Relaxed surfaces of TiHf3Pt4 (Im-3m)

Miller indices refer to the conventional cell with roughly a = 6.5 Å. A slab's termination, or an adsorbate's site, needn't be the most stable one. Unless it was free, the lattice is the bulk crystal's, which may come from another functional.

A (110) slab (12 Hf, 16 Pt and 4 Ti atoms, net moment 3.4 μB), relaxed in r2SCAN with the first 16 atoms held:
32
Lattice="5.6789 0 0 -1.8816 5.3581 0 0 0 31.2576" pbc="T T F"
Pt 0.949 1.34 12.145
Hf 3.789 1.34 12.145
Hf 0.008 4.019 12.145
Pt 2.848 4.019 12.145
Hf 0 0 14.468
Pt 2.839 0 14.468
Pt -0.941 2.679 14.468
Ti 1.899 2.679 14.468
Pt 0.949 1.34 16.79
Hf 3.789 1.34 16.79
Hf 0.008 4.019 16.79
Pt 2.848 4.019 16.79
Ti 0 0 19.113
Pt 2.839 0 19.113
Pt -0.941 2.679 19.113
Hf 1.899 2.679 19.113
Hf 3.761 1.359 7.42
Hf 0.036 3.999 7.42
Pt 0.902 1.273 7.738
Pt 2.895 4.085 7.738
Pt 2.839 0 9.625
Pt -0.941 2.679 9.625
Hf 1.899 2.679 9.85
Ti 0 0 9.876
Pt 0.801 1.13 21.265
Pt 2.996 4.228 21.265
Hf 3.619 1.46 21.536
Hf 0.178 3.899 21.536
Pt 2.839 0 23.632
Pt -0.941 2.679 23.632
Hf 0 0 23.697
Ti 1.899 2.679 23.763

A (211) slab (12 Hf, 16 Pt and 4 Ti atoms, net moment 0.5 μB), relaxed in r2SCAN with the first 16 atoms held:
32
Lattice="5.6789 0 0 0 9.2901 0 0 0 24.3767" pbc="T T F"
Hf 0.008 2.323 10.179
Pt 2.848 2.323 10.179
Hf 0.008 6.968 10.179
Pt 2.848 6.968 10.179
Pt 0.958 0 11.519
Ti 3.797 0 11.519
Pt 0.958 4.645 11.519
Hf 3.797 4.645 11.519
Hf 1.907 2.323 12.858
Pt 4.747 2.323 12.858
Hf 1.907 6.968 12.858
Pt 4.747 6.968 12.858
Hf 0.017 0 14.198
Pt 2.856 0 14.198
Ti 0.017 4.645 14.198
Pt 2.856 4.645 14.198
Hf 3.776 2.318 7.568
Hf 3.776 6.972 7.568
Pt 0.883 2.436 7.727
Pt 0.883 6.854 7.727
Hf 1.573 0 8.641
Ti 1.706 4.645 8.786
Pt 4.241 4.645 8.763
Pt 4.226 0 8.871
Pt 1.446 2.222 15.627
Hf 4.099 2.346 15.629
Hf 4.099 6.944 15.629
Pt 1.446 7.068 15.627
Ti 2.074 0 16.746
Pt 4.978 0 16.653
Hf 1.87 4.645 16.736
Pt 4.816 4.645 16.664

A (321) slab (18 Hf, 24 Pt and 6 Ti atoms, net moment 1.4 μB), relaxed in r2SCAN with the first 16 atoms held:
48
Lattice="5.6789 0 0 -1.9156 14.1824 0 0 0 24.6518" pbc="T T F"
Hf 0.008 1.528 11.01
Pt 2.848 1.528 11.01
Pt -0.949 8.619 11.01
Hf 1.89 8.619 11.01
Hf 1.899 4.061 11.887
Pt 4.738 4.061 11.887
Pt 0.941 11.152 11.887
Ti 3.78 11.152 11.887
Pt 0.949 6.595 12.765
Hf 3.789 6.595 12.765
Hf -0.008 13.686 12.765
Pt 2.831 13.686 12.765
Pt 0.958 2.037 13.642
Ti 3.797 2.037 13.642
Hf 0 9.128 13.642
Pt 2.839 9.128 13.642
Hf 1.476 5.591 7.578
Hf 3.513 12.714 7.656
Pt 0.623 12.881 7.734
Pt 4.348 5.724 7.8
Hf 3.428 8.208 8.339
Ti 1.518 1.154 8.49
Pt 4.484 0.913 8.601
Pt 0.56 7.942 8.604
Hf 0.062 10.566 9.007
Hf 3.717 3.496 9.104
Pt 0.983 3.664 9.375
Pt 3.005 10.663 9.427
Pt 2.32 6.155 10.036
Hf 1.587 13.156 10.139
Ti -0.404 6.056 10.183
Pt -1.375 13.091 10.23
Pt -1.026 11.608 14.249
Hf 0.44 4.662 14.536
Pt 3.393 4.541 14.562
Hf 1.835 11.605 14.623
Pt 4.705 7.077 15.321
Pt 0.486 13.998 15.367
Ti 1.964 7.04 15.543
Hf 5.41 0.043 15.561
Pt 5.058 2.685 16.013
Hf 2.288 2.387 16.149
Pt 0.797 9.465 16.114
Hf 3.712 9.494 16.272
Pt 1.371 4.843 16.967
Ti 0.057 11.977 16.971
Pt 2.907 11.974 16.967
Hf 4.167 5.071 17.062

A (310) slab (18 Hf, 24 Pt and 6 Ti atoms, net moment 1.2 μB), relaxed in r2SCAN with the first 16 atoms held:
48
Lattice="6.5672 0 0 -3.2836 10.3814 0 0 0 26.4022" pbc="T T F"
Hf 0 1.044 11.646
Hf 3.284 1.044 11.646
Pt -1.642 6.235 11.646
Pt 1.642 6.235 11.646
Pt 1.642 3.123 12.683
Pt 4.925 3.123 12.683
Ti 0 8.313 12.683
Hf 3.284 8.313 12.683
Pt 1.642 0.01 13.719
Pt 4.925 0.01 13.719
Hf 0 5.201 13.719
Hf 3.284 5.201 13.719
Ti 0 2.089 14.756
Hf 3.284 2.089 14.756
Pt -1.642 7.28 14.756
Pt 1.642 7.28 14.756
Pt -1.622 8.076 7.555
Pt 1.622 8.076 7.555
Hf 0 3.313 7.723
Hf 3.284 2.944 7.912
Ti 3.284 9.998 8.346
Hf 0 10.063 8.493
Pt 1.779 5 8.835
Pt 4.788 5 8.835
Pt 1.428 1.555 9.214
Pt 5.14 1.555 9.214
Hf 0 7.095 9.444
Hf 3.284 7.275 9.496
Hf 0 4.017 10.632
Ti 3.284 3.933 10.709
Pt -1.483 9.274 10.842
Pt 1.483 9.274 10.842
Pt 1.461 4.034 15.621
Pt 5.106 4.034 15.621
Hf 0 9.492 15.759
Hf 3.284 9.526 15.822
Ti 3.284 6.475 16.772
Hf 0 6.409 16.872
Pt 1.437 1.557 17.189
Pt 5.13 1.557 17.189
Hf 3.284 3.584 17.732
Pt -1.609 8.584 17.722
Pt 1.609 8.584 17.722
Hf 0 3.614 18.088
Ti 3.284 0.265 18.399
Pt -1.76 5.647 18.707
Pt 1.76 5.647 18.707
Hf 3.284 10.361 18.793
